Relaxed crystal structures

Lu2Si2O7 (Fd-3m), relaxed in r2SCAN:
{"group": "Fd-3m", "origin": 2, "cell": {"a": 9.511}, "sites": [["Lu", "16c", 0, 0, 0], ["Si", "16d", 0.5, 0.5, 0.5], ["O", "8a", 0.125, 0.125, 0.125], ["O", "48f", 0.4291, 0.125, 0.125]]}

Al2Hf2O7 (Fd-3m), relaxed in r2SCAN:
{"group": "Fd-3m", "origin": 2, "cell": {"a": 9.558}, "sites": [["Hf", "16c", 0, 0, 0], ["Al", "16d", 0.5, 0.5, 0.5], ["O", "8a", 0.125, 0.125, 0.125], ["O", "48f", 0.4089, 0.125, 0.125]]}

Sc2Ge2O7 (P41212), relaxed in r2SCAN:
{"group": "P4_12_12", "cell": {"a": 6.55, "c": 11.843}, "sites": [["Sc", "8b", 0.8699, 0.3611, 0.1362], ["Ge", "8b", 0.8969, 0.1445, 0.6137], ["O", "4a", 0.3053, 0.3053, 0], ["O", "8b", 0.0822, 0.9541, 0.6159], ["O", "8b", 0.0682, 0.338, 0.5694], ["O", "8b", 0.6659, 0.1444, 0.5412]]}
